Relaxed surfaces of GeP2K2 (Ibam)

Miller indices refer to the conventional cell with roughly a = 12.9 Å, b = 6.8 Å, c = 6.3 Å. A slab's termination, or an adsorbate's site, needn't be the most stable one. Unless it was free, the lattice is the bulk crystal's, which may come from another functional.

A (100) slab (4 Ge, 8 K and 8 P atoms), relaxed in r2SCAN+rVV10:
20
Lattice="6.295 0 0 0 6.8233 0 0 0 25.809" pbc="T T F"
K 3.148 1.211 7.779
K 0 5.612 7.779
P 0 2.235 8.365
P 3.148 4.589 8.365
Ge 1.574 3.412 9.669
Ge 4.721 3.412 9.669
P 3.148 2.233 10.956
P 0 4.59 10.956
K 0 1.104 11.544
K 3.148 5.719 11.544
K 3.148 2.307 14.265
K 0 4.516 14.265
P 0 1.178 14.853
P 3.148 5.645 14.853
Ge 1.574 0 16.141
Ge 4.721 0 16.141
P 3.148 1.177 17.444
P 0 5.646 17.444
K 0 2.2 18.03
K 3.148 4.623 18.03

A (110) slab (6 Ge, 12 K and 12 P atoms), relaxed in r2SCAN+rVV10:
30
Lattice="6.295 0 0 3.1475 7.3273 0 0 0 33.468" pbc="T T F"
K 6.295 0.534 7.919
P 3.148 0.543 9.049
K 6.295 4.576 9.592
P 3.148 5.637 10.255
Ge 4.731 7.311 10.714
Ge 7.859 7.311 10.714
P 6.295 1.689 11.111
K 3.148 2.748 11.782
P 6.295 6.726 12.365
K 3.148 6.73 13.62
K 6.295 3.753 13.82
P 3.148 3.77 15.09
K 3.148 0.44 15.577
P 6.295 1.485 16.307
Ge 1.575 3.177 16.734
Ge 4.72 3.177 16.734
P 6.295 4.869 17.161
K 3.148 5.914 17.891
P 3.148 2.584 18.378
K 6.295 2.601 19.648
K 6.295 6.951 19.848
P 3.148 6.955 21.103
K 3.148 3.606 21.686
P 6.295 4.665 22.357
Ge 4.712 6.37 22.754
Ge 7.878 6.37 22.754
P 3.148 0.717 23.213
K 6.295 1.778 23.876
P 3.148 5.811 24.419
K 6.295 5.82 25.549

A (121) slab (8 Ge, 16 K and 16 P atoms), relaxed in r2SCAN+rVV10:
40
Lattice="7.9747 0 0 -0.0866 11.9517 0 0 0 25.7881" pbc="T T F"
P 4.103 4.496 7.92
K 0.697 10.338 7.926
P 1.614 1.357 8.287
Ge 2.139 3.468 8.255
K 6.245 6.899 8.371
P 3.265 8.45 8.555
K 6.796 2.859 8.655
K 4.259 11.735 8.997
Ge 3.114 6.204 9.183
P 0.978 5.189 9.311
P 6.539 9.71 10.542
Ge 4.375 8.738 10.583
P 4.298 6.476 11.24
K 0.86 0.319 11.335
K 3.142 3.44 11.283
K 1.21 7.796 11.397
P 5.771 1.606 11.64
P 3.435 10.371 11.998
K 7.014 4.68 12.062
Ge 5.609 11.258 12.08
Ge 6.9 1.748 13.708
K 5.496 8.326 13.726
P 1.099 2.634 13.79
P 6.739 11.4 14.148
K 3.324 5.209 14.392
K 3.761 0.735 14.453
P 0.236 6.529 14.548
K 1.392 9.565 14.506
P 5.971 3.296 15.246
Ge 0.16 4.268 15.205
P 3.557 7.816 16.478
Ge 1.421 6.802 16.605
K 0.276 1.27 16.791
K 5.714 10.147 17.134
P 1.27 4.556 17.233
K 6.264 6.106 17.417
Ge 2.396 9.538 17.533
P 2.921 11.649 17.501
K 3.838 2.667 17.862
P 0.431 8.509 17.868

A (310) slab (6 Ge, 12 K and 12 P atoms), relaxed in r2SCAN+rVV10:
30
Lattice="6.295 0 0 3.1475 12.1163 0 0 0 28.5098" pbc="T T F"
K 3.148 5.913 7.835
P 6.295 6.172 8.923
P 3.148 8.157 10.215
K 6.295 9.285 10.217
Ge 4.726 6.446 10.651
Ge 7.864 6.446 10.651
K 6.295 3.485 10.918
P 3.148 4.743 10.964
K 3.148 11.131 11.573
P 6.295 6.713 12.385
P 6.295 11.755 12.538
K 3.148 7.33 13.466
P 6.295 1.65 13.687
K 3.148 2.938 13.717
Ge 1.592 0 14.255
Ge 4.703 0 14.255
K 6.295 9.178 14.792
P 3.148 10.467 14.823
K 6.295 4.786 15.043
P 3.148 0.361 15.972
P 3.148 5.403 16.125
K 6.295 0.985 16.937
P 6.295 7.373 17.546
K 3.148 8.631 17.591
Ge 1.578 5.671 17.859
Ge 4.717 5.671 17.859
K 3.148 2.831 18.293
P 6.295 3.959 18.295
P 3.148 5.945 19.587
K 6.295 6.204 20.675

A (011) slab (6 Ge, 12 K and 12 P atoms), relaxed in r2SCAN+rVV10:
30
Lattice="7.9747 0 0 -2.5711 7.5489 0 0 0 27.9382" pbc="T T F"
K 3.564 1.911 7.709
P 6.273 0.124 7.772
K 5.814 5.294 8.446
Ge 0.013 1.185 8.509
P 0.567 3.386 8.562
K 1.888 6.058 9.93
P 1.61 0.402 10.047
Ge 1.78 2.727 10.457
P 3.952 3.548 10.767
K 6.524 1.645 11.269
K -1.775 5.546 12.343
P 0.898 3.573 12.472
Ge 3.073 4.397 12.778
K 2.943 1.015 13.092
P 3.112 6.688 13.288
P 4.342 3.724 14.65
K 7.081 1.849 14.846
Ge 4.381 6.016 15.16
P -1.419 6.84 15.466
K 1.254 4.867 15.595
K 3.501 1.219 16.669
P 3.501 6.864 17.171
Ge 0.27 0.137 17.482
P 0.44 2.462 17.891
K 5.565 4.355 18.008
Ge 2.037 1.679 19.429
P -1.088 7.027 19.376
K 1.64 5.118 19.492
K 6.461 0.953 20.229
P 3.752 2.74 20.166

A (101) slab (6 Ge, 12 K and 12 P atoms), relaxed in r2SCAN+rVV10:
30
Lattice="6.8233 0 0 -3.4116 7.2081 0 0 0 31.4173" pbc="T T F"
P 1.165 2.564 7.722
K 4.558 3.058 7.783
Ge 0.383 0.97 8.924
K 1.106 5.581 8.985
P -2.249 6.078 9.476
P 5.62 1.161 10.6
K 2.468 1.734 11.112
Ge 3.356 6.492 11.443
K -1.086 4.173 11.987
P 2.185 4.683 12.341
P -2.261 6.996 13.417
K 4.539 0.306 13.748
Ge 3.403 5.148 14.289
K 1.092 2.774 14.901
P 4.568 3.289 15.127
P 2.256 5.629 16.29
K -1.092 6.145 16.516
Ge 3.42 3.77 17.128
K 5.696 1.405 17.669
P 2.261 1.923 18
P 4.638 4.236 19.076
K 1.086 4.745 19.431
Ge 3.467 2.427 19.975
K -2.468 7.185 20.305
P 4.615 0.55 20.818
P 2.249 2.84 21.941
K -1.106 3.338 22.432
Ge 3.028 0.74 22.494
K 2.265 5.861 23.635
P -1.165 6.354 23.695

A (132) slab (12 Ge, 24 K and 24 P atoms), relaxed in r2SCAN+rVV10:
60
Lattice="7.9747 0 0 -2.6577 19.1364 0 0 0 26.0287" pbc="T T F"
K 3.779 1.823 7.636
K 6.193 5.416 7.714
P 0.902 3.57 7.987
P 6.511 0.259 8.236
Ge 0.293 1.448 8.579
P -1.024 8.305 8.593
P 1.458 11.462 8.769
Ge -0.513 10.406 8.895
K 1.757 6.735 9.058
K 4.168 9.757 9.207
K 3.584 13.819 9.6
K -2.075 17.216 9.563
Ge 2 3.471 10.055
P 0.545 15.241 10.133
P 4.106 4.488 10.188
P 6.296 11.908 10.235
P 1.849 1.112 10.293
Ge 0.454 12.927 10.312
K 1.941 18.183 10.684
K 6.597 2.486 11.013
K 6.257 6.804 11.428
P 0.987 4.767 11.745
K 0.505 9.841 11.82
Ge 3.142 5.674 11.994
P 3.166 8.016 11.986
Ge 1.737 15.154 12.146
P 3.933 16.009 12.22
P 1.66 12.814 12.37
K -1.386 14.173 12.845
K 4.428 10.998 12.875
K 3.025 2.462 13.154
K -1.793 18.423 13.183
P 5.793 0.645 13.659
P 0.863 16.587 13.809
Ge 3.059 17.442 13.882
P 4.288 5.444 14.042
Ge 4.312 7.785 14.035
K 6.949 3.618 14.208
P 6.467 8.692 14.284
K 1.197 6.656 14.6
K 0.857 10.974 15.015
K 2.855 14.413 15.344
Ge 6.999 0.532 15.717
P 5.604 12.348 15.736
P 1.158 1.552 15.793
P 3.347 8.971 15.841
P 4.25 17.355 15.895
Ge 5.454 9.989 15.973
K 1.212 18.778 16.428
K -1.103 15.381 16.466
K 3.285 3.702 16.822
K 5.697 6.725 16.971
Ge -0.008 3.054 17.134
P 5.996 1.998 17.26
P 0.503 5.154 17.435
Ge -0.814 12.012 17.45
P 0.943 13.201 17.792
P 6.552 9.89 18.042
K 1.261 8.044 18.314
K 3.675 11.636 18.392

A (013) slab (12 Ge, 24 K and 24 P atoms), relaxed in r2SCAN+rVV10:
60
Lattice="12.5184 0 0 -5.8003 11.0936 0 0 0 26.9427" pbc="T T F"
K 5.474 6.51 7.618
P 7.106 9.358 7.745
K 2.967 0.269 7.831
P 5.361 3.352 7.94
Ge 0.133 7.327 7.894
P 7.513 4.089 8.636
K -3.278 7.108 8.743
K 7.189 0.864 8.784
P -0.575 9.223 9.03
Ge 6.329 10.723 9.205
K 10.716 3.041 9.465
P -0.052 5.91 9.733
Ge 5.733 3.992 10.086
K 2.6 8.103 10.194
P 4.264 10.913 10.185
K 2.491 3.802 10.368
P 0.794 0.941 10.71
Ge -0.695 7.834 10.923
P 4.933 5.954 11.088
K 6.804 8.579 11.486
K -1.938 10.855 11.689
P 5.502 2.595 11.928
Ge 11.314 0.718 11.966
K 8.162 4.712 12.036
P -2.654 7.565 12.18
P 0.635 8.637 12.692
K 7.993 0.464 12.826
Ge 4.873 4.59 12.995
P 10.585 2.625 13.093
K -0.066 5.37 13.066
P 5.486 10.385 13.85
K 3.618 7.641 13.876
Ge -1.32 8.42 13.948
K 1.36 1.453 14.117
P 2.918 4.373 14.251
P 6.207 5.445 14.762
K 7.909 8.299 14.906
Ge 10.557 1.199 14.977
P -1.949 10.416 15.015
K 5.49 2.156 15.253
K 9.267 4.431 15.456
P -1.38 7.057 15.855
Ge 4.248 5.177 16.02
P 8.559 0.976 16.233
K 1.061 9.209 16.575
K 0.953 4.908 16.748
P -0.711 2.097 16.758
Ge -2.18 9.019 16.857
P 3.605 7.101 17.209
K 5.355 9.97 17.477
Ge 9.742 2.288 17.738
P 4.128 3.787 17.912
K 2.164 1.053 18.159
K 6.831 5.902 18.2
P -3.961 8.922 18.307
Ge 3.419 5.684 19.049
P -1.808 9.659 19.003
K 6.386 1.648 19.112
P 8.965 3.653 19.198
K -1.922 6.501 19.324

A (201) slab (10 Ge, 20 K and 20 P atoms), relaxed in r2SCAN+rVV10:
50
Lattice="6.8233 0 0 0 18.0751 0 0 0 25.0459" pbc="T T F"
P 4.355 0.777 7.617
P 5.88 9.814 7.617
K 2.292 5.389 7.795
K 1.12 14.427 7.795
K 0.931 1.017 7.979
K 2.48 10.054 7.979
P 5.631 5.785 8.262
P 4.604 14.822 8.262
Ge 6.481 7.913 8.412
Ge 3.754 16.951 8.412
K 4.533 2.982 9.965
K 5.702 12.019 9.965
P 1.194 7.512 10.11
P 2.217 16.549 10.11
Ge 6.82 5.473 10.255
Ge 3.415 14.511 10.255
P 1.134 3.433 10.461
P 2.277 12.47 10.461
K 4.347 7.862 10.749
K 5.888 16.9 10.749
K 2.277 0.954 12.273
P 5.595 5.276 12.254
K 1.134 9.991 12.273
P 4.64 14.313 12.254
Ge 6.787 3.289 12.523
Ge 3.448 12.326 12.523
P 5.595 1.301 12.792
K 2.277 5.623 12.773
P 4.64 10.339 12.792
K 1.134 14.661 12.773
K 5.888 7.752 14.297
K 4.347 16.79 14.297
P 1.134 3.144 14.585
P 2.277 12.182 14.585
Ge 6.82 1.104 14.791
Ge 3.415 10.142 14.791
P 2.217 8.103 14.936
P 1.194 17.14 14.936
K 4.533 3.596 15.081
K 5.702 12.633 15.081
Ge 3.754 7.701 16.634
Ge 6.481 16.739 16.634
P 5.631 0.792 16.784
P 4.604 9.83 16.784
K 0.931 5.56 17.067
K 2.48 14.598 17.067
K 2.292 1.188 17.251
K 1.12 10.226 17.251
P 4.355 5.8 17.429
P 5.88 14.838 17.429

A (112) slab (8 Ge, 16 K and 16 P atoms), relaxed in r2SCAN+rVV10:
40
Lattice="7.9747 0 0 -0.3479 12.5136 0 0 0 26.8204" pbc="T T F"
Ge 5.75 1.413 7.869
P 1.115 7.579 8.319
K 6.002 6.427 8.442
K 2.193 10.518 8.529
P 5.994 3.272 9.245
K 1.391 4.563 9.365
P 4.912 0.015 9.528
P 2.983 7.438 9.738
Ge 0.874 8.081 10.527
K 5.504 9.554 10.567
K -0.005 0.778 10.65
Ge 4.842 1.967 10.812
P 2.678 2.501 11.523
P 0.649 10.175 11.559
K 4.694 5.151 11.65
P 7.475 6.879 11.965
K 3.282 11.927 12.57
P 5.802 2.022 12.984
Ge 7.425 8.921 13.165
K 2.581 7.646 13.37
K 0.511 3.911 13.45
Ge 3.642 2.636 13.656
P 5.265 9.535 13.837
K 7.437 12.143 14.25
P 3.592 4.678 14.856
K 6.373 6.405 15.17
P 2.443 1.382 15.262
P 0.414 9.056 15.297
Ge 6.225 9.59 16.008
K 3.097 10.779 16.17
K 5.563 2.003 16.253
Ge 2.218 3.475 16.294
P 0.109 4.119 17.082
P 6.155 11.542 17.292
K 1.702 6.994 17.455
P 5.073 8.284 17.575
K 0.9 1.039 18.291
K 5.065 5.13 18.378
P 1.977 3.978 18.501
Ge 5.317 10.144 18.951

A (001) slab (8 Ge, 16 K and 16 P atoms), relaxed in r2SCAN+rVV10:
40
Lattice="6.8233 0 0 0 12.9692 0 0 0 28.15" pbc="T T F"
Ge 0 0 7.577
P 1.141 1.291 9.148
K 4.411 2.061 9.115
K 0.998 4.679 9.102
K 5.825 8.29 9.102
K 2.413 10.908 9.115
P 5.682 11.678 9.148
P 4.165 5.562 9.232
P 2.659 7.407 9.232
Ge 0 0 10.732
Ge 3.412 6.485 11.192
P 5.631 1.297 12.289
K 2.282 1.907 12.324
K 4.542 11.062 12.324
P 1.192 11.673 12.289
K 5.728 4.614 12.647
K 1.096 8.355 12.647
P 2.235 5.18 12.718
P 4.588 7.789 12.718
Ge 0 0 13.86
Ge 3.412 6.485 14.29
P 1.177 1.304 15.432
P 5.647 11.665 15.432
K 4.507 1.871 15.503
K 2.316 11.098 15.503
K 1.13 4.577 15.826
K 5.693 8.392 15.826
P 4.604 5.188 15.861
P 2.22 7.781 15.861
Ge 0 0 16.958
Ge 3.412 6.485 17.418
P 6.07 0.923 18.918
P 0.753 12.047 18.918
K 2.414 1.805 19.048
K 5.824 4.423 19.035
P 2.271 5.194 19.002
P 4.553 7.775 19.002
K 0.999 8.546 19.035
K 4.41 11.164 19.048
Ge 3.412 6.485 20.573

A (123) slab (12 Ge, 24 K and 24 P atoms), relaxed in r2SCAN+rVV10:
60
Lattice="7.9747 0 0 2.2232 19.726 0 0 0 25.2983" pbc="T T F"
Ge 7.609 0.378 7.502
K 5.036 19.151 7.68
P 5.519 1.208 7.908
K 7.566 4.027 7.928
P 2.665 8.171 7.927
K 6.104 10.51 8.193
P 7.902 13.285 8.159
K 2.629 14.974 8.387
P 2.048 6.035 8.717
Ge 6.138 14.151 9.02
P 5.526 16.322 9.468
P 0.534 0.897 9.592
K 1.891 11.046 9.643
K 4.972 6.773 9.697
K 3.142 3.073 9.854
Ge 1.664 7.926 9.94
K 8.41 17.997 9.889
Ge 6.311 1.674 10.068
P 4.59 13.076 10.384
P 7.516 8.668 10.544
P 6.188 3.839 10.927
Ge 4.435 15.26 11.286
K 7.752 13.887 11.735
K 4.491 18.643 11.678
P 5.074 0.639 11.759
P 2.317 16.006 11.925
K 0.741 5.658 11.962
P 2.719 8.48 11.975
K 5.428 10.287 12.334
Ge 8.543 9.126 12.593
Ge 5.008 2.79 12.705
K 8.123 1.629 12.964
P 2.857 3.436 13.323
K 4.835 6.258 13.337
P 5.483 15.636 13.373
P 8.478 11.278 13.539
K 3.309 12.999 13.62
K 8.023 17.755 13.563
Ge 3.365 16.382 14.012
P 7.364 8.077 14.371
P 6.036 3.248 14.754
P 3.21 18.566 14.914
Ge 7.24 10.242 15.231
Ge 3.912 3.99 15.359
K 2.435 8.843 15.445
K 7.365 13.645 15.409
K 0.605 5.144 15.601
K 3.685 0.87 15.655
P 5.043 11.019 15.707
P 2.274 15.32 15.83
Ge 9.637 17.491 16.278
P 3.529 5.881 16.581
K 5.171 16.669 16.912
K 7.447 1.406 17.105
P 7.872 18.357 17.139
P 2.911 3.745 17.372
K 5.986 7.889 17.371
P 8.032 10.708 17.39
K 2.764 12.491 17.618
Ge 5.943 11.538 17.796

A (123) slab (18 Ge, 36 K and 36 P atoms), relaxed in r2SCAN+rVV10:
90
Lattice="7.9747 0 0 2.2232 19.726 0 0 0 30.6101" pbc="T T F"
Ge 7.517 0.427 7.695
P 2.757 7.972 7.717
K 4.951 19.172 7.721
K 7.49 4.041 8.037
K 6.096 10.507 8.02
P 7.86 13.3 8.084
P 5.425 1.223 8.168
K 2.541 15.049 8.434
P 2.119 5.91 8.664
Ge 6.112 14.167 8.975
P 5.506 16.341 9.443
K 1.875 11.097 9.614
K 4.981 6.783 9.732
Ge 1.742 7.905 9.728
P 0.486 0.93 9.763
K 3.136 3.06 9.98
K 8.309 18.038 10.073
Ge 6.276 1.688 10.308
P 7.6 8.681 10.31
P 4.573 13.097 10.346
P 6.173 3.863 11.153
Ge 4.405 15.278 11.248
K 7.7 13.944 11.72
K 4.486 18.627 11.711
P 2.805 8.488 11.757
P 2.272 16.007 11.848
K 0.801 5.746 11.871
P 5.082 0.655 12.05
K 5.513 10.308 12.171
Ge 8.617 9.139 12.362
Ge 4.969 2.851 12.913
K 8.102 1.677 13.153
P 8.563 11.276 13.333
P 2.798 3.537 13.426
K 4.82 6.256 13.394
P 5.408 15.681 13.353
K 3.346 13.023 13.603
K 8.113 17.618 13.881
Ge 3.249 16.401 13.954
P 7.46 8.073 14.125
P 3.241 18.557 14.889
P 5.884 3.276 15.034
K 2.577 8.982 15.044
Ge 7.371 10.219 15.051
K 3.779 0.684 15.217
K 7.288 13.521 15.393
Ge 3.696 3.986 15.56
K 8.49 5.223 15.566
P 5.183 10.929 15.576
P 2.075 15.374 15.721
P 3.607 6.132 16.485
K 5.177 16.313 16.73
Ge 2.066 17.53 16.656
K 7.721 1.182 17.007
K 6.247 7.949 17.216
P 8.269 10.668 17.184
P 2.503 2.929 17.277
P 7.882 18.25 17.257
K 2.965 12.528 17.457
Ge 6.097 11.354 17.697
Ge 2.45 5.066 18.248
K 5.554 3.897 18.439
P 5.985 13.55 18.56
K 2.291 8.459 18.739
P 3.044 17.924 18.762
K 3.367 0.261 18.89
P 8.262 5.717 18.854
K 8.805 15.304 18.9
Ge 8.885 18.653 19.362
P 4.894 10.342 19.457
P 6.494 1.108 20.264
P 3.467 5.524 20.3
Ge 4.79 12.517 20.302
K 4.981 15.893 20.537
K 7.931 11.145 20.63
P 2.606 13.275 20.847
Ge 1.35 6.3 20.882
K 6.086 7.422 20.878
K 1.217 3.108 20.996
P 7.784 17.59 21.167
Ge 4.955 0.038 21.635
P 0.974 8.295 21.946
K 2.774 18.882 22.176
P 5.642 12.982 22.442
P 3.207 0.905 22.526
K 4.971 3.698 22.59
K 3.577 10.164 22.573
P 8.31 6.233 22.893
Ge 3.55 13.778 22.915
K 8.339 14.759 22.889
